Relaxed structures: Au on Ga2AsP(001)

The contact is strained to fit the semiconductor's face, in one or more orientations, and the learned potential PET-MAD chose the terminations. DFT then relaxed each cell, with the semiconductor's middle held.

A periodic cell with two interfaces (As30Au71Ga61P24), relaxed in r2SCAN:
186
Lattice="0 7.8615 0 -11.7912 0 0 4.4565 3.9363 41.0007" pbc="T T T"
As -7.861 1.965 1.39
As -3.93 1.965 1.39
As 0 1.965 1.39
As -7.861 5.896 1.39
As -3.93 5.896 1.39
As 0 5.896 1.39
Ga -9.826 1.965 2.83
Ga -5.896 1.965 2.83
Ga -1.965 1.965 2.83
Ga -9.826 5.896 2.83
Ga -5.896 5.896 2.83
Ga -1.965 5.896 2.83
P -9.826 3.931 4.172
P -5.896 3.931 4.172
P -1.965 3.931 4.172
P -9.826 7.862 4.172
P -5.896 7.862 4.172
P -1.965 7.862 4.172
Ga -7.861 3.931 5.513
Ga -3.93 3.931 5.513
Ga 0 3.931 5.513
Ga -7.861 7.862 5.513
Ga -3.93 7.862 5.513
Ga 0 7.861 5.513
As -7.863 1.965 6.952
As -3.95 1.964 6.953
As 0.014 1.964 6.955
As -7.863 5.896 6.952
As -3.95 5.897 6.954
As 0.014 5.897 6.956
Ga -9.812 1.964 8.414
Ga -5.915 1.964 8.413
Ga -1.969 1.965 8.366
Ga -9.811 5.899 8.414
Ga -5.915 5.899 8.415
Ga -1.97 5.898 8.367
P -1.973 3.931 9.695
P -1.971 7.863 9.699
P -9.812 3.931 9.758
P -5.919 3.931 9.758
P -9.8 7.863 9.77
P -5.926 7.863 9.768
Ga -0.023 3.934 11.049
Ga -0.014 7.862 11.047
Ga -7.865 3.934 11.15
Ga -3.922 3.931 11.056
Ga -3.926 7.864 11.053
Ga -7.861 7.862 11.19
As -3.909 1.963 12.489
As -0.036 1.965 12.473
As -3.907 5.9 12.484
As -0.036 5.9 12.476
As -7.868 1.989 12.647
As -7.866 5.876 12.65
Ga -9.926 2.047 13.993
Ga -1.964 1.972 13.978
Ga -5.822 2.06 14.006
Ga -9.924 5.823 13.994
Ga -5.815 5.808 14.004
Ga -1.968 5.894 13.979
Au -5.353 7.864 15.446
Au 1.431 7.866 15.441
Au -5.202 3.933 15.534
Au -1.964 3.932 15.549
Au 1.316 3.935 15.533
Au -1.987 7.864 15.535
Ga -7.864 7.866 16.041
Au -3.506 1.946 16.949
Au -0.412 1.935 16.926
Au -3.512 5.921 16.932
Au -0.412 5.93 16.927
Au -9.277 2.02 17.142
Au -6.448 2.028 17.115
Au -9.279 5.848 17.145
Au -6.452 5.837 17.118
Au -1.967 3.934 18.492
Au -1.971 7.859 18.511
Au -4.846 3.934 18.576
Au 0.918 3.934 18.582
Au -4.864 7.862 18.598
Au 0.933 7.861 18.607
Au -7.853 3.934 18.688
Au -7.849 7.861 18.741
Au -9.374 1.972 20.139
Au -6.315 1.972 20.145
Au -3.399 1.972 20.111
Au -0.553 1.974 20.087
Au -3.401 5.891 20.103
Au -0.556 5.888 20.098
Au -9.374 5.89 20.156
Au -6.313 5.891 20.153
Au -7.823 3.932 21.643
Au 0.927 3.93 21.613
Au -7.82 7.862 21.642
Au 0.924 7.863 21.61
Au -4.858 3.933 21.664
Au -1.995 3.934 21.671
Au -4.844 7.859 21.672
Au -1.987 7.859 21.658
Au 2.454 5.895 23.084
Au 2.456 9.828 23.075
Au -6.303 5.898 23.165
Au -0.548 5.898 23.164
Au -6.304 9.825 23.16
Au -3.426 9.826 23.248
Au -0.544 9.825 23.157
Au -3.426 5.897 23.269
Au -7.779 3.921 24.589
Au 0.924 3.921 24.596
Au -7.777 7.872 24.585
Au 0.934 7.871 24.59
Au -4.835 3.918 24.829
Au -2.002 3.916 24.832
Au -4.832 7.876 24.836
Au -2.001 7.876 24.839
Au 2.478 5.896 25.927
Au 2.482 9.826 25.997
Au -6.32 5.898 26.173
Au -0.514 5.898 26.183
Au -6.33 9.825 26.226
Au -0.503 9.826 26.241
Au -3.418 5.893 26.47
Au -3.419 9.83 26.485
Au -7.898 3.888 27.547
Au 1.087 3.896 27.539
Au -7.902 7.902 27.545
Au 1.087 7.895 27.538
Au -5.031 3.949 27.981
Au -1.777 3.949 27.991
Au -5.035 7.84 27.983
Au -1.781 7.843 27.991
Au 2.495 5.893 28.883
Ga -6.833 3.941 29.792
Ga 0.042 3.945 29.796
Ga -6.829 7.848 29.794
Ga 0.03 7.855 29.793
Ga -3.42 3.938 29.874
Ga -3.413 7.86 29.874
As -7.254 5.895 31.216
As 0.454 5.901 31.216
As -7.277 9.826 31.177
As 0.474 9.829 31.182
As -3.4 5.899 31.314
As -3.4 9.83 31.305
Ga 2.494 5.899 32.633
Ga 2.494 9.829 32.608
Ga -5.379 9.83 32.716
Ga -1.425 9.831 32.719
Ga -5.352 5.899 32.759
Ga -1.451 5.899 32.759
P 2.492 3.928 33.994
P 2.493 7.869 33.995
P -5.371 3.925 34.065
P -1.436 3.926 34.066
P -5.37 7.873 34.064
P -1.436 7.873 34.065
Ga -7.335 3.936 35.391
Ga -3.404 3.936 35.391
Ga 0.526 3.936 35.391
Ga -7.335 7.867 35.391
Ga -3.404 7.867 35.391
Ga 0.526 7.867 35.391
As -7.335 5.902 36.83
As -3.404 5.902 36.83
As 0.526 5.902 36.83
As -7.335 9.832 36.83
As -3.404 9.832 36.83
As 0.526 9.832 36.83
Ga -5.37 5.902 38.269
Ga -1.439 5.902 38.269
Ga 2.491 5.902 38.269
Ga -5.37 9.832 38.269
Ga -1.439 9.832 38.269
Ga 2.491 9.832 38.269
P -5.37 3.936 39.611
P -1.439 3.936 39.611
P 2.491 3.936 39.611
P -5.37 7.867 39.611
P -1.439 7.867 39.611
P 2.491 7.867 39.611
Ga -7.335 3.936 40.952
Ga -3.404 3.936 40.952
Ga 0.526 3.936 40.952
Ga -7.335 7.867 40.952
Ga -3.404 7.867 40.952
Ga 0.526 7.867 40.952

A periodic cell with two interfaces (As30Au71Ga60P24), relaxed in r2SCAN:
185
Lattice="7.8608 3.9307 0 -7.8608 7.8615 0 5.9489 -0.8301 40.8608" pbc="T T T"
As 0 1.965 1.39
As 3.93 1.965 1.39
As -3.93 5.896 1.39
As 0 5.896 1.39
As 3.93 5.896 1.39
As 0 9.827 1.39
Ga 1.965 1.965 2.83
Ga -1.965 5.896 2.83
Ga 1.965 5.896 2.83
Ga 5.896 5.896 2.83
Ga -1.965 9.827 2.83
Ga 1.965 9.827 2.83
P -1.965 3.931 4.172
P 1.965 3.931 4.172
P 5.896 3.931 4.172
P -5.896 7.862 4.172
P -1.965 7.862 4.172
P 1.965 7.862 4.172
Ga 0 3.931 5.513
Ga 3.93 3.931 5.513
Ga 7.861 3.931 5.513
Ga -3.93 7.862 5.513
Ga 0 7.862 5.513
Ga 3.93 7.861 5.513
As -0.006 1.967 6.955
As 3.928 1.967 6.953
As -3.929 5.896 6.954
As -0.006 5.897 6.955
As 3.93 5.898 6.955
As -0.006 9.827 6.956
Ga 1.961 1.971 8.397
Ga -1.969 5.896 8.409
Ga 1.961 5.902 8.398
Ga 5.891 5.899 8.409
Ga -1.973 9.831 8.407
Ga 1.963 9.824 8.395
P 1.952 3.938 9.739
P -5.897 7.862 9.729
P 1.963 7.864 9.744
P -1.968 3.932 9.761
P 5.884 3.935 9.755
P -1.975 7.864 9.751
Ga 0.002 3.941 11.113
Ga 3.905 3.94 11.097
Ga 7.868 3.936 11.081
Ga -3.948 7.866 11.096
Ga -0.004 7.867 11.093
Ga 3.921 7.867 11.106
As 0.019 1.959 12.549
As 3.888 1.974 12.548
As 0.015 9.839 12.538
As -3.963 5.905 12.565
As 0.003 5.917 12.568
As 3.895 5.901 12.568
Ga 5.887 1.995 13.977
Ga -1.995 5.922 14.041
Ga 5.887 5.855 14.004
Ga 1.953 1.938 14.123
Ga 1.959 5.949 14.126
Ga 1.945 9.814 14.1
Au -1.873 3.869 15.647
Au 5.833 3.906 15.688
Au -2.062 7.98 15.683
Au 2.067 -0.078 15.812
Au 1.783 3.981 15.773
Au 1.997 7.915 15.84
Au 7.845 5.746 16.004
Au -0.094 6.049 15.955
Au 3.827 2.079 16.066
Au -3.766 5.825 16.139
Au 3.922 5.89 16.132
Au -0.029 9.858 16.077
Au 5.698 2.254 18.234
Au 8.222 3.707 18.318
Au 3.173 3.967 18.32
Au 5.752 5.308 18.263
Au -2.413 7.148 18.386
Au 5.412 8.193 18.396
Au 0.226 8.286 18.374
Au 3.008 0.917 18.452
Au 0.581 2.691 18.502
Au 2.816 6.884 18.494
Au 2.689 9.789 18.464
Au 0.265 5.425 18.569
Au 6.474 3.779 20.614
Au 6.497 6.757 20.63
Au 3.912 2.453 20.668
Au 9.136 5.023 20.741
Au 3.941 5.409 20.671
Au -1.513 5.745 20.75
Au -1.479 8.679 20.67
Au 1.1 9.967 20.724
Au 1.365 4.058 20.782
Au 1.135 7.008 20.786
Au -4.079 7.298 20.755
Au 3.769 8.32 20.773
Au 7.352 5.266 22.921
Au 4.712 0.952 23.013
Au 7.288 2.315 22.984
Au 2.228 2.539 23.026
Au 4.779 3.924 22.983
Au -0.507 4.269 22.959
Au 2.193 5.527 22.999
Au 4.797 6.862 22.998
Au -0.589 7.224 23.033
Au 2.067 8.483 23.026
Au 9.991 3.551 23.053
Au 4.696 9.775 23.062
Au 0.457 2.777 25.171
Au 8.26 3.827 25.203
Au 0.434 5.704 25.197
Au 0.366 8.724 25.235
Au 5.594 2.441 25.319
Au 3.106 4.067 25.342
Au 5.634 5.399 25.316
Au 3.072 6.97 25.288
Au -2.298 7.331 25.336
Au 3.091 1.073 25.444
Au 5.587 8.337 25.383
Au 3.033 9.873 25.381
Au 1.313 4.328 27.536
Au 6.756 6.814 27.524
Au 1.265 7.283 27.493
Au 6.582 0.924 27.61
Au 9.085 2.319 27.553
Au 6.681 3.901 27.552
Au 9.168 5.291 27.628
Au -1.161 5.854 27.569
Au 4.02 2.728 27.769
Au 11.821 3.424 27.775
Au 4.023 7.093 27.909
Ga 2.296 3.062 29.563
Ga -2.201 7.028 29.598
Ga 5.617 3.063 29.677
Ga 10.198 3.112 29.662
Ga 2.321 7.027 29.727
Ga 5.672 7.011 29.762
As 5.955 1.101 31.093
As 2.041 5.019 31.078
As 5.924 5.021 31.138
As 9.883 5.076 31.089
As 2.051 9.013 31.124
As 5.937 9.018 31.11
Ga 7.926 1.134 32.546
Ga 0.066 5.064 32.532
Ga 7.917 5.053 32.549
Ga 3.985 1.128 32.562
Ga 3.969 5.048 32.595
Ga 3.992 8.998 32.599
P 3.983 3.085 33.917
P 7.916 3.094 33.9
P 11.845 3.105 33.917
P 0.06 7.027 33.89
P 3.983 7.024 33.919
P 7.913 7.03 33.887
Ga 2.018 3.101 35.251
Ga 5.949 3.101 35.251
Ga 9.879 3.101 35.251
Ga -1.912 7.031 35.251
Ga 2.018 7.031 35.251
Ga 5.949 7.031 35.251
As 5.949 1.135 36.69
As 2.018 5.066 36.69
As 5.949 5.066 36.69
As 9.879 5.066 36.69
As 2.018 8.997 36.69
As 5.949 8.997 36.69
Ga 3.984 1.135 38.13
Ga 7.914 1.135 38.13
Ga 0.053 5.066 38.13
Ga 3.984 5.066 38.13
Ga 7.914 5.066 38.13
Ga 3.984 8.997 38.13
P 3.984 3.101 39.471
P 7.914 3.101 39.471
P 11.845 3.101 39.471
P 0.053 7.031 39.471
P 3.984 7.031 39.471
P 7.914 7.031 39.471
Ga 2.018 3.101 40.812
Ga 5.949 3.101 40.812
Ga 9.879 3.101 40.812
Ga -1.912 7.031 40.812
Ga 2.018 7.031 40.812
Ga 5.949 7.031 40.812

A periodic cell with two interfaces (As20Au48Ga40P16), relaxed in r2SCAN:
124
Lattice="7.8608 0 0 0 7.8615 0 2.0143 0.0057 40.4945" pbc="T T T"
As 3.93 1.965 1.39
As 7.861 1.965 1.39
As 3.93 5.896 1.39
As 7.861 5.896 1.39
Ga 1.965 1.965 2.83
Ga 5.896 1.965 2.83
Ga 1.965 5.896 2.83
Ga 5.896 5.896 2.83
P 1.965 0 4.172
P 5.896 0 4.172
P 1.965 3.931 4.172
P 5.896 3.931 4.172
Ga 3.93 0 5.513
Ga 7.861 0 5.513
Ga 3.93 3.931 5.513
Ga 7.861 3.931 5.513
As 3.932 1.965 6.954
As 7.861 1.965 6.955
As 3.932 5.896 6.954
As 7.861 5.896 6.955
Ga 1.966 1.966 8.396
Ga 5.896 1.966 8.397
Ga 1.966 5.896 8.395
Ga 5.896 5.896 8.397
P 1.966 3.931 9.739
P 5.897 3.931 9.741
P 1.966 7.861 9.739
P 5.897 7.862 9.741
Ga 3.931 3.931 11.085
Ga 7.863 3.931 11.086
Ga 3.931 7.862 11.084
Ga 7.863 7.862 11.086
As 3.935 1.966 12.536
As 7.865 1.966 12.537
As 3.935 5.896 12.536
As 7.865 5.896 12.537
Ga 1.97 1.966 14.032
Ga 5.901 1.966 14.032
Ga 1.971 5.897 14.032
Ga 5.901 5.897 14.032
Au 1.981 3.932 15.694
Au 5.91 3.932 15.694
Au 1.979 7.862 15.694
Au 5.911 7.862 15.694
Au 3.945 1.966 16.023
Au 7.876 1.967 16.023
Au 3.945 5.898 16.023
Au 7.876 5.896 16.023
Au 1.99 1.963 18.18
Au 5.92 1.964 18.18
Au 3.955 3.929 18.249
Au 7.886 3.929 18.25
Au 1.99 5.894 18.18
Au 5.92 5.894 18.18
Au 3.956 7.86 18.25
Au 7.886 7.86 18.249
Au 3.964 1.961 20.487
Au 7.894 1.961 20.487
Au 1.998 3.927 20.494
Au 5.928 3.927 20.494
Au 3.964 5.892 20.487
Au 7.894 5.892 20.487
Au 1.998 7.857 20.494
Au 5.929 7.857 20.494
Au 3.97 3.926 22.744
Au 7.9 3.925 22.744
Au 3.97 7.856 22.744
Au 7.9 7.856 22.744
Au 2.005 1.96 22.769
Au 5.936 1.96 22.769
Au 2.005 5.891 22.769
Au 5.936 5.891 22.769
Au 3.974 1.958 25.012
Au 7.905 1.96 25.012
Au 3.974 5.891 25.012
Au 7.905 5.889 25.012
Au 2.01 3.924 25.067
Au 5.939 3.924 25.067
Au 2.008 7.855 25.067
Au 5.94 7.855 25.067
Au 2.012 1.959 27.242
Au 5.943 1.959 27.242
Au 2.012 5.89 27.242
Au 5.943 5.89 27.242
Au 3.978 3.924 27.565
Au 7.908 3.924 27.565
Au 3.978 7.855 27.565
Au 7.908 7.855 27.565
Ga 2.013 3.93 29.235
Ga 5.944 3.93 29.235
Ga 2.013 7.861 29.235
Ga 5.944 7.861 29.235
As 2.014 1.966 30.735
As 5.945 1.966 30.735
As 2.014 5.896 30.735
As 5.945 5.896 30.735
Ga 3.98 1.969 32.189
Ga 7.91 1.969 32.189
Ga 3.98 5.899 32.189
Ga 7.91 5.899 32.19
P 3.98 3.934 33.538
P 7.91 3.934 33.538
P 3.98 7.865 33.538
P 7.91 7.865 33.538
Ga 2.014 0.006 34.885
Ga 5.945 0.006 34.885
Ga 2.014 3.936 34.885
Ga 5.945 3.936 34.885
As 2.014 1.971 36.324
As 5.945 1.971 36.324
As 2.014 5.902 36.324
As 5.945 5.902 36.324
Ga 3.98 1.971 37.763
Ga 7.91 1.971 37.763
Ga 3.98 5.902 37.763
Ga 7.91 5.902 37.763
P 3.98 0.006 39.105
P 7.91 0.006 39.105
P 3.98 3.936 39.105
P 7.91 3.936 39.105
Ga 2.014 0.006 40.446
Ga 5.945 0.006 40.446
Ga 2.014 3.936 40.446
Ga 5.945 3.936 40.446

A periodic cell with two interfaces (As25Au63Ga50P20), relaxed in r2SCAN:
158
Lattice="-7.8608 3.9307 0 -3.9304 -7.8615 0 1.3261 2.6528 41.619" pbc="T T T"
As -3.93 -5.896 1.39
As -7.861 -1.965 1.39
As -3.93 -1.965 1.39
As -7.861 1.965 1.39
As -3.93 1.965 1.39
Ga -5.896 -5.896 2.83
Ga -9.826 -1.965 2.83
Ga -5.896 -1.965 2.83
Ga -1.965 -1.965 2.83
Ga -5.896 1.965 2.83
P -9.826 -3.931 4.172
P -5.896 -3.931 4.172
P -1.965 -3.931 4.172
P -5.896 0 4.172
P -1.965 0 4.172
Ga -7.861 -3.931 5.513
Ga -3.93 -3.931 5.513
Ga -7.861 0 5.513
Ga -3.93 0 5.513
Ga 0 0 5.513
As -3.923 -5.895 6.957
As -7.865 -1.968 6.956
As -3.929 -1.965 6.954
As -7.855 1.969 6.957
As -3.937 1.964 6.956
Ga -5.895 -5.895 8.386
Ga -9.823 -1.978 8.414
Ga -5.897 -1.959 8.393
Ga -1.962 -1.968 8.393
Ga -5.895 1.98 8.415
P -5.917 -3.931 9.73
P -9.815 -0.002 9.737
P -5.904 0.005 9.739
P -1.942 0.004 9.731
P -9.823 -3.929 9.793
Ga -3.945 -3.947 11.034
Ga -3.913 0.021 11.037
Ga -7.84 -3.885 11.141
Ga -7.86 0.003 11.107
Ga -7.875 3.893 11.137
As -3.931 -1.965 12.431
As -3.924 -5.889 12.537
As -3.928 1.964 12.543
As -7.885 -1.913 12.622
As -7.832 1.922 12.618
Ga -2.041 -2.207 13.95
Ga -5.816 -1.691 13.952
Ga -1.959 1.956 14.014
Ga -9.902 -1.984 14.136
Ga -5.817 2.006 14.131
Au -2.982 -3.934 15.636
Au -4.857 0.036 15.627
Au -5.873 3.945 15.798
Au -5.734 -2.866 16.101
Au -2.096 -1.014 16.09
Au -0.605 1.408 16.091
Au -3.279 2.578 16.093
Au -8.36 -1.314 16.169
Au -7.334 1.362 16.169
Au -7.832 -3.305 18.125
Au -10.447 -1.965 18.086
Au -3.912 -1.937 18.071
Au -6.49 -0.648 18.148
Au -9.199 0.695 18.144
Au -5.236 2.002 18.072
Au -7.855 3.353 18.127
Au -5.133 -4.566 18.204
Au -2.683 0.687 18.203
Au -3.211 -3.909 20.188
Au -5.87 -2.601 20.182
Au -8.498 -1.304 20.167
Au -1.954 -1.279 20.186
Au -4.614 0.022 20.183
Au -0.635 1.336 20.202
Au -7.186 1.363 20.159
Au -3.25 2.651 20.206
Au -5.873 3.942 20.171
Au -5.206 -4.54 22.226
Au -7.844 -3.251 22.224
Au -3.91 -1.953 22.225
Au -10.454 -1.942 22.224
Au -6.548 -0.634 22.213
Au -9.138 0.684 22.212
Au -2.622 0.673 22.22
Au -5.22 1.978 22.227
Au -7.848 3.321 22.228
Au -7.196 1.334 24.242
Au -5.874 3.956 24.235
Au -3.235 -3.907 24.277
Au -5.898 -2.589 24.278
Au -8.499 -1.277 24.273
Au -1.942 -1.278 24.254
Au -4.578 -0.018 24.255
Au -0.65 1.379 24.253
Au -3.256 2.646 24.256
Au -5.239 1.915 26.227
Au -7.838 3.387 26.228
Au -5.245 -4.605 26.285
Au -7.901 -3.255 26.31
Au -10.449 -1.923 26.348
Au -3.898 -1.896 26.282
Au -9.112 0.691 26.311
Au -2.613 0.688 26.342
Au -6.556 -0.637 26.357
Au -5.901 -2.732 28.25
Au -3.246 -3.769 28.257
Au -1.701 -1.125 28.32
Au -7.139 1.323 28.337
Au -3.537 2.492 28.331
Au -5.956 3.981 28.332
Au -8.502 -1.28 28.62
Au -4.6 -0.241 28.795
Au -0.631 1.606 28.786
Ga -10.446 -1.356 30.277
Ga -6.563 -1.21 30.283
Ga -6.534 2.646 30.413
Ga -2.877 -1.192 30.47
Ga -2.35 2.569 30.469
As -2.65 -3.27 31.789
As -6.488 -3.222 31.795
As -6.537 0.675 31.876
As -6.533 4.622 31.872
As -2.604 0.686 31.992
Ga -4.568 -3.243 33.302
Ga -8.543 0.695 33.278
Ga -4.526 4.611 33.278
Ga -4.591 0.7 33.377
Ga -0.617 0.67 33.375
P -8.501 -1.278 34.636
P -4.571 -1.289 34.672
P -8.497 2.628 34.674
P -4.572 2.676 34.673
P -0.637 2.662 34.67
Ga -2.604 -5.209 36.009
Ga -6.535 -1.278 36.009
Ga -2.604 -1.278 36.009
Ga -6.535 2.653 36.009
Ga -2.604 2.653 36.009
As -6.535 -3.243 37.448
As -2.604 -3.243 37.448
As -6.535 0.687 37.448
As -2.604 0.687 37.448
As -6.535 4.618 37.448
Ga -4.569 -3.243 38.888
Ga -8.5 0.687 38.888
Ga -4.569 0.687 38.888
Ga -0.639 0.687 38.888
Ga -4.569 4.618 38.888
P -8.5 -1.278 40.229
P -4.569 -1.278 40.229
P -0.639 -1.278 40.229
P -4.569 2.653 40.229
P -0.639 2.653 40.229
Ga -2.604 -5.209 41.571
Ga -6.535 -1.278 41.571
Ga -2.604 -1.278 41.571
Ga -6.535 2.653 41.571
Ga -2.604 2.653 41.571
